Relaxed structures from a DFT study of BF3 adsorbed on bare cubic TaN(100), distorted

They can include metastable forms and reference structures, such as a clean host or a free molecule. Learned potentials proposed many of the starting structures, and made any amorphous part.

A slab (1 B, 3 F, 48 N and 48 Ta atoms), relaxed in r2SCAN+rVV10 with the first 32 atoms held:
100
Lattice="12.4087 0 0 0 12.4087 0 0 0 22" pbc="T T F"
N 0 0 5
N 3.102 0 5
N 6.204 0 5
N 9.306 0 5
Ta 1.551 1.551 5
Ta 4.653 1.551 5
Ta 7.755 1.551 5
Ta 10.858 1.551 5
N 0 3.102 5
N 3.102 3.102 5
N 6.204 3.102 5
N 9.306 3.102 5
Ta 1.551 4.653 5
Ta 4.653 4.653 5
Ta 7.755 4.653 5
Ta 10.858 4.653 5
N 0 6.204 5
N 3.102 6.204 5
N 6.204 6.204 5
N 9.306 6.204 5
Ta 1.551 7.755 5
Ta 4.653 7.755 5
Ta 7.755 7.755 5
Ta 10.858 7.755 5
N 0 9.306 5
N 3.102 9.306 5
N 6.204 9.306 5
N 9.306 9.306 5
Ta 1.551 10.858 5
Ta 4.653 10.858 5
Ta 7.755 10.858 5
Ta 10.858 10.858 5
N 4.654 1.372 7.148
N 10.85 1.358 7.139
N 1.599 1.735 7.107
N 7.821 1.699 7.092
Ta 3.309 3.102 7.118
Ta 9.504 3.102 7.111
N 1.599 4.469 7.107
N 7.821 4.505 7.092
N 4.655 4.832 7.148
N 10.85 4.846 7.139
Ta 9.15 6.233 7.147
N 4.636 7.556 7.125
N 1.611 7.926 7.103
N 7.766 7.948 7.114
Ta 3.293 9.306 7.136
Ta 9.481 9.306 7.106
N 1.611 10.687 7.103
N 7.766 10.664 7.114
N 4.636 11.056 7.125
Ta 9.15 12.38 7.147
Ta 2.914 0.009 7.152
Ta 6.343 0.009 7.249
Ta 6.169 3.102 7.219
Ta 12.333 3.102 7.219
Ta 0.145 6.21 7.205
Ta 2.914 6.195 7.152
Ta 6.343 6.194 7.249
N 10.858 7.586 7.161
Ta 6.077 9.306 7.229
Ta 12.337 9.306 7.221
N 10.858 11.026 7.161
Ta 0.145 12.402 7.205
Ta 1.452 1.615 9.218
Ta 4.768 1.628 9.25
Ta 10.993 1.654 9.235
Ta 10.993 4.55 9.235
Ta 1.452 4.588 9.218
Ta 4.768 4.576 9.25
Ta 7.676 7.686 9.207
Ta 1.453 7.837 9.223
Ta 4.759 7.82 9.218
Ta 1.453 10.775 9.223
Ta 4.759 10.793 9.218
Ta 7.676 10.927 9.207
N 3.101 0.014 9.315
N 9.297 0.017 9.323
Ta 7.655 1.601 9.276
N 9.342 3.102 9.341
Ta 7.655 4.603 9.276
N 3.101 6.19 9.315
N 9.297 6.187 9.323
Ta 11.023 7.874 9.258
Ta 11.023 10.738 9.258
N 3.122 3.102 9.404
N 3.138 9.306 9.429
N 9.34 9.306 9.351
N 6.143 0.001 9.628
N 12.391 -0.001 9.556
N 6.143 6.203 9.628
N 12.391 6.205 9.556
N 6.288 9.306 9.665
N 0.035 3.102 9.884
N 0.042 9.306 9.969
N 6.103 3.102 10.182
F 7.693 1.923 11.473
B 6.784 3.102 11.522
F 7.693 4.281 11.473
F 6.094 3.102 12.673

A slab (1 B, 3 F, 48 N and 48 Ta atoms), relaxed in r2SCAN+rVV10 with the first 32 atoms held:
100
Lattice="12.4087 0 0 0 12.4087 0 0 0 22" pbc="T T F"
N 0 0 5
N 3.102 0 5
N 6.204 0 5
N 9.306 0 5
Ta 1.551 1.551 5
Ta 4.653 1.551 5
Ta 7.755 1.551 5
Ta 10.858 1.551 5
N 0 3.102 5
N 3.102 3.102 5
N 6.204 3.102 5
N 9.306 3.102 5
Ta 1.551 4.653 5
Ta 4.653 4.653 5
Ta 7.755 4.653 5
Ta 10.858 4.653 5
N 0 6.204 5
N 3.102 6.204 5
N 6.204 6.204 5
N 9.306 6.204 5
Ta 1.551 7.755 5
Ta 4.653 7.755 5
Ta 7.755 7.755 5
Ta 10.858 7.755 5
N 0 9.306 5
N 3.102 9.306 5
N 6.204 9.306 5
N 9.306 9.306 5
Ta 1.551 10.858 5
Ta 4.653 10.858 5
Ta 7.755 10.858 5
Ta 10.858 10.858 5
Ta 9.174 0.024 7.113
N 4.622 1.354 7.106
N 10.872 1.381 7.142
N 1.58 1.729 7.096
Ta 3.309 3.068 7.147
Ta 9.454 3.09 7.109
N 1.604 4.457 7.108
N 4.587 4.823 7.108
N 10.846 4.823 7.149
Ta 9.163 6.214 7.121
N 4.598 7.576 7.087
N 10.859 7.577 7.145
N 1.599 7.948 7.1
N 7.75 7.917 7.132
Ta 9.451 9.295 7.109
N 1.595 10.67 7.098
N 7.779 10.699 7.134
N 10.842 11.025 7.145
N 4.619 11.051 7.099
Ta 2.897 -0.001 7.162
Ta 6.303 0.011 7.236
N 7.761 1.733 7.15
Ta 6.056 3.105 7.191
Ta 12.32 3.105 7.237
N 7.768 4.491 7.15
Ta 0.152 6.199 7.197
Ta 2.884 6.203 7.166
Ta 6.272 6.219 7.241
Ta 3.319 9.32 7.164
Ta 6.046 9.3 7.188
Ta 12.319 9.306 7.23
Ta 0.155 12.401 7.209
Ta 7.63 1.45 9.245
Ta 4.769 1.489 9.223
Ta 1.438 1.612 9.216
Ta 10.977 1.665 9.238
Ta 10.979 4.544 9.243
Ta 1.433 4.581 9.225
Ta 4.768 4.738 9.225
Ta 7.637 4.744 9.238
Ta 1.435 7.827 9.219
Ta 10.987 7.867 9.241
Ta 10.984 10.743 9.241
Ta 1.434 10.794 9.219
Ta 4.767 10.954 9.212
Ta 7.633 10.991 9.23
N 3.145 3.123 9.345
N 9.306 3.111 9.344
N 9.304 6.195 9.345
Ta 7.635 7.644 9.292
Ta 4.783 7.665 9.279
N 3.138 9.301 9.338
N 9.316 9.301 9.33
N 3.065 0.004 9.386
N 9.304 0.005 9.355
N 3.068 6.199 9.368
N 6.243 9.341 9.458
N 12.371 0 9.556
N 6.233 3.096 9.556
N 12.373 6.202 9.551
N 6.18 0.007 9.901
N 0.031 3.096 9.892
N 0.034 9.309 9.898
N 6.205 6.099 10.182
B 6.202 6.744 11.543
F 7.389 7.632 11.513
F 5.026 7.654 11.492
F 6.181 6.025 12.675

A slab (48 N and 48 Ta atoms), relaxed in r2SCAN+rVV10 with the first 32 atoms held:
96
Lattice="12.4087 0 0 0 12.4087 0 0 0 22" pbc="T T F"
N 0 0 5
N 3.102 0 5
N 6.204 0 5
N 9.306 0 5
Ta 1.551 1.551 5
Ta 4.653 1.551 5
Ta 7.755 1.551 5
Ta 10.858 1.551 5
N 0 3.102 5
N 3.102 3.102 5
N 6.204 3.102 5
N 9.306 3.102 5
Ta 1.551 4.653 5
Ta 4.653 4.653 5
Ta 7.755 4.653 5
Ta 10.858 4.653 5
N 0 6.204 5
N 3.102 6.204 5
N 6.204 6.204 5
N 9.306 6.204 5
Ta 1.551 7.755 5
Ta 4.653 7.755 5
Ta 7.755 7.755 5
Ta 10.858 7.755 5
N 0 9.306 5
N 3.102 9.306 5
N 6.204 9.306 5
N 9.306 9.306 5
Ta 1.551 10.858 5
Ta 4.653 10.858 5
Ta 7.755 10.858 5
Ta 10.858 10.858 5
N 4.645 1.379 7.144
N 10.813 1.362 7.101
N 1.563 1.722 7.146
N 7.804 1.74 7.102
Ta 3.246 3.102 7.115
N 1.563 4.482 7.146
N 7.804 4.464 7.102
N 4.646 4.825 7.144
N 10.813 4.842 7.101
Ta 2.961 6.206 7.114
N 4.646 7.584 7.144
N 10.813 7.566 7.101
N 1.561 7.928 7.147
N 7.804 7.944 7.102
Ta 3.243 9.306 7.114
N 1.561 10.685 7.147
N 7.804 10.668 7.102
N 4.646 11.028 7.144
N 10.813 11.046 7.101
Ta 2.961 12.407 7.114
Ta 0.09 -0.001 7.231
Ta 6.354 -0.001 7.193
Ta 9.091 0 7.16
Ta 6.117 3.102 7.23
Ta 9.526 3.102 7.16
Ta 12.262 3.102 7.194
Ta 0.09 6.205 7.231
Ta 6.354 6.204 7.193
Ta 9.091 6.204 7.16
Ta 6.117 9.306 7.23
Ta 9.525 9.306 7.16
Ta 12.26 9.306 7.194
Ta 1.426 1.434 9.243
Ta 10.977 1.474 9.22
Ta 7.638 1.629 9.221
Ta 4.782 1.668 9.243
Ta 4.782 4.537 9.243
Ta 7.638 4.575 9.221
Ta 10.977 4.73 9.22
Ta 1.426 4.769 9.243
Ta 1.425 7.638 9.243
Ta 10.977 7.679 9.221
Ta 7.637 7.833 9.221
Ta 4.782 7.872 9.242
Ta 4.782 10.741 9.242
Ta 7.637 10.78 9.221
Ta 10.977 10.933 9.221
Ta 1.425 10.974 9.243
N 3.094 0 9.347
N 3.115 3.102 9.348
N 3.094 6.204 9.347
N 3.114 9.306 9.348
N 9.273 0.001 9.363
N 9.343 3.102 9.364
N 9.273 6.203 9.363
N 9.343 9.306 9.365
N 6.173 0 9.543
N 0.034 3.102 9.545
N 6.173 6.204 9.543
N 0.034 9.306 9.546
N 12.382 0 9.915
N 6.231 3.102 9.917
N 12.382 6.204 9.915
N 6.231 9.306 9.916

A slab (1 B, 3 F, 48 N and 48 Ta atoms), relaxed in rev-vdW-DF2 with the first 32 atoms held:
100
Lattice="12.4534 0 0 0 12.4534 0 0 0 22.0792" pbc="T T F"
N 0 0 5.018
N 3.113 0 5.018
N 6.226 0 5.018
N 9.339 0 5.018
Ta 1.557 1.557 5.018
Ta 4.67 1.557 5.018
Ta 7.783 1.557 5.018
Ta 10.897 1.557 5.018
N 0 3.113 5.018
N 3.113 3.113 5.018
N 6.226 3.113 5.018
N 9.339 3.113 5.018
Ta 1.557 4.67 5.018
Ta 4.67 4.67 5.018
Ta 7.783 4.67 5.018
Ta 10.897 4.67 5.018
N 0 6.226 5.018
N 3.113 6.226 5.018
N 6.226 6.226 5.018
N 9.339 6.226 5.018
Ta 1.557 7.783 5.018
Ta 4.67 7.783 5.018
Ta 7.783 7.783 5.018
Ta 10.897 7.783 5.018
N 0 9.339 5.018
N 3.113 9.339 5.018
N 6.226 9.339 5.018
N 9.339 9.339 5.018
Ta 1.557 10.897 5.018
Ta 4.67 10.897 5.018
Ta 7.783 10.897 5.018
Ta 10.897 10.897 5.018
N 7.83 1.717 7.121
N 7.83 4.509 7.121
N 7.795 7.961 7.147
N 7.795 10.718 7.147
Ta 6.359 0.008 7.241
N 4.66 1.393 7.177
N 10.873 1.368 7.154
N 1.569 1.726 7.16
Ta 3.266 3.113 7.163
Ta 6.175 3.113 7.245
Ta 9.522 3.113 7.173
Ta 12.335 3.113 7.248
N 1.569 4.5 7.16
N 4.661 4.834 7.177
N 10.873 4.859 7.154
Ta 2.963 6.232 7.159
Ta 6.359 6.218 7.241
Ta 9.155 6.242 7.183
N 4.658 7.611 7.171
N 10.878 7.607 7.157
N 1.565 7.955 7.155
Ta 3.259 9.339 7.161
Ta 9.503 9.339 7.175
N 1.565 10.726 7.155
N 4.658 11.068 7.171
N 10.878 11.072 7.157
Ta 2.963 12.448 7.159
Ta 9.155 12.437 7.183
Ta 0.11 6.229 7.258
Ta 6.119 9.339 7.265
Ta 12.326 9.339 7.25
Ta 0.11 12.451 7.258
Ta 1.48 1.513 9.264
Ta 4.77 1.644 9.283
Ta 7.689 1.628 9.312
Ta 10.993 1.587 9.263
Ta 4.77 4.582 9.283
Ta 7.689 4.599 9.312
Ta 10.993 4.639 9.263
Ta 1.48 4.712 9.264
Ta 1.475 7.734 9.262
Ta 7.695 7.823 9.264
Ta 10.992 7.822 9.27
Ta 4.77 7.872 9.282
Ta 4.77 10.809 9.282
Ta 1.475 10.945 9.262
Ta 7.695 10.857 9.264
Ta 10.992 10.857 9.27
N 3.118 0.009 9.394
N 9.318 0.011 9.368
N 3.107 3.113 9.43
N 9.385 3.113 9.409
N 3.118 6.217 9.394
N 9.318 6.216 9.368
N 3.114 9.339 9.432
N 9.368 9.339 9.462
N 6.191 6.233 9.582
N 6.191 12.447 9.582
N 12.414 0 9.696
N 0.046 3.113 9.679
N 12.414 6.226 9.696
N 0.048 9.339 9.693
N 6.256 9.339 9.819
N 6.132 3.113 10.195
F 7.693 1.925 11.531
F 7.693 4.302 11.531
B 6.78 3.113 11.564
F 6.051 3.113 12.701

A slab (1 B, 3 F, 48 N and 48 Ta atoms), relaxed in vdW-DF2 with the first 32 atoms held:
100
Lattice="12.7711 0 0 0 12.7711 0 0 0 22.6424" pbc="T T F"
N 0 0 5.146
N 3.193 0 5.146
N 6.385 0 5.146
N 9.578 0 5.146
Ta 1.596 1.596 5.146
Ta 4.789 1.596 5.146
Ta 7.981 1.596 5.146
Ta 11.175 1.596 5.146
N 0 3.193 5.146
N 3.193 3.193 5.146
N 6.385 3.193 5.146
N 9.578 3.193 5.146
Ta 1.596 4.789 5.146
Ta 4.789 4.789 5.146
Ta 7.981 4.789 5.146
Ta 11.175 4.789 5.146
N 0 6.385 5.146
N 3.193 6.385 5.146
N 6.385 6.385 5.146
N 9.578 6.385 5.146
Ta 1.596 7.981 5.146
Ta 4.789 7.981 5.146
Ta 7.981 7.981 5.146
Ta 11.175 7.981 5.146
N 0 9.578 5.146
N 3.193 9.578 5.146
N 6.385 9.578 5.146
N 9.578 9.578 5.146
Ta 1.596 11.175 5.146
Ta 4.789 11.175 5.146
Ta 7.981 11.175 5.146
Ta 11.175 11.175 5.146
N 1.675 1.783 7.325
N 8.056 1.753 7.307
Ta 3.437 3.193 7.321
Ta 9.797 3.193 7.308
N 1.675 4.602 7.325
N 8.056 4.632 7.307
N 1.682 8.159 7.324
Ta 3.419 9.578 7.34
Ta 9.771 9.578 7.312
N 1.682 10.997 7.324
Ta 2.985 0.008 7.382
N 4.788 1.409 7.376
N 11.168 1.404 7.38
N 4.789 4.976 7.376
N 11.168 4.981 7.38
Ta 0.153 6.39 7.413
Ta 2.985 6.377 7.382
Ta 9.421 6.405 7.361
N 4.77 7.775 7.354
N 11.168 7.807 7.404
N 8.014 8.178 7.354
N 8.014 10.977 7.354
N 11.168 11.348 7.404
N 4.77 11.38 7.354
Ta 0.153 12.766 7.413
Ta 9.421 12.751 7.361
Ta 6.517 0.009 7.475
Ta 6.358 3.193 7.462
Ta 12.724 3.193 7.463
Ta 6.517 6.375 7.475
Ta 6.271 9.578 7.456
Ta 12.72 9.578 7.466
N 3.196 0.015 9.547
Ta 1.472 1.692 9.528
Ta 1.472 4.692 9.528
N 3.196 6.37 9.547
Ta 7.876 7.864 9.518
Ta 4.914 8.044 9.519
Ta 1.486 8.084 9.529
Ta 1.486 11.072 9.529
Ta 4.914 11.113 9.519
Ta 7.876 11.293 9.518
N 9.534 0.023 9.572
Ta 7.878 1.624 9.566
Ta 4.915 1.67 9.557
Ta 11.34 1.731 9.551
N 3.217 3.193 9.645
N 9.628 3.193 9.584
Ta 4.915 4.715 9.557
Ta 11.34 4.654 9.551
Ta 7.878 4.761 9.566
N 9.534 6.362 9.572
Ta 11.378 8.13 9.572
N 9.663 9.578 9.587
Ta 11.378 11.025 9.572
N 3.238 9.578 9.667
N 12.751 0.003 9.81
N 12.751 6.383 9.81
N 6.303 0.004 9.946
N 6.303 6.381 9.946
N 6.492 9.578 9.935
N 0.039 3.193 10.27
N 0.059 9.578 10.321
N 6.231 3.193 10.534
F 7.879 1.988 11.808
F 7.879 4.397 11.808
B 6.928 3.193 11.865
F 6.263 3.193 13.049

A slab (48 N and 48 Ta atoms), relaxed in rev-vdW-DF2 with the first 32 atoms held:
96
Lattice="12.4534 0 0 0 12.4534 0 0 0 22.0792" pbc="T T F"
N 0 0 5.018
N 3.113 0 5.018
N 6.226 0 5.018
N 9.339 0 5.018
Ta 1.557 1.557 5.018
Ta 4.67 1.557 5.018
Ta 7.783 1.557 5.018
Ta 10.897 1.557 5.018
N 0 3.113 5.018
N 3.113 3.113 5.018
N 6.226 3.113 5.018
N 9.339 3.113 5.018
Ta 1.557 4.67 5.018
Ta 4.67 4.67 5.018
Ta 7.783 4.67 5.018
Ta 10.897 4.67 5.018
N 0 6.226 5.018
N 3.113 6.226 5.018
N 6.226 6.226 5.018
N 9.339 6.226 5.018
Ta 1.557 7.783 5.018
Ta 4.67 7.783 5.018
Ta 7.783 7.783 5.018
Ta 10.897 7.783 5.018
N 0 9.339 5.018
N 3.113 9.339 5.018
N 6.226 9.339 5.018
N 9.339 9.339 5.018
Ta 1.557 10.897 5.018
Ta 4.67 10.897 5.018
Ta 7.783 10.897 5.018
Ta 10.897 10.897 5.018
N 10.873 1.376 7.149
N 10.873 4.851 7.149
N 10.873 7.602 7.15
N 7.807 7.964 7.149
N 7.807 10.715 7.149
N 10.873 11.077 7.15
Ta 2.969 0 7.161
Ta 6.356 0 7.241
Ta 9.159 -0.001 7.177
N 4.661 1.387 7.165
N 1.567 1.726 7.164
N 7.809 1.737 7.15
Ta 3.26 3.113 7.162
Ta 9.524 3.113 7.178
Ta 12.325 3.113 7.239
N 1.567 4.501 7.164
N 7.809 4.489 7.15
N 4.662 4.839 7.165
Ta 2.969 6.227 7.161
Ta 6.356 6.226 7.241
Ta 9.159 6.227 7.177
N 4.661 7.613 7.164
N 1.567 7.953 7.165
Ta 3.259 9.339 7.163
Ta 9.523 9.339 7.176
Ta 12.324 9.339 7.24
N 1.567 10.727 7.165
N 4.661 11.066 7.164
Ta 0.104 0 7.259
Ta 6.125 3.113 7.26
Ta 0.104 6.227 7.259
Ta 6.122 9.339 7.26
Ta 1.462 1.478 9.273
Ta 10.981 1.543 9.264
Ta 4.765 1.632 9.274
Ta 7.698 1.568 9.265
Ta 4.765 4.594 9.274
Ta 1.462 4.747 9.273
Ta 7.698 4.659 9.265
Ta 10.981 4.684 9.264
Ta 1.462 7.705 9.274
Ta 7.699 7.79 9.264
Ta 10.983 7.769 9.264
Ta 4.764 7.859 9.273
Ta 4.764 10.821 9.273
Ta 7.699 10.89 9.264
Ta 10.983 10.91 9.264
Ta 1.462 10.974 9.274
N 3.114 0 9.414
N 9.312 0 9.432
N 3.114 3.113 9.412
N 9.37 3.113 9.429
N 3.114 6.227 9.414
N 9.312 6.226 9.432
N 3.113 9.339 9.413
N 9.37 9.339 9.426
N 6.195 0 9.627
N 0.03 3.113 9.621
N 6.195 6.226 9.627
N 0.031 9.339 9.622
N 12.415 0 9.771
N 6.267 3.113 9.771
N 12.415 6.226 9.771
N 6.269 9.339 9.76
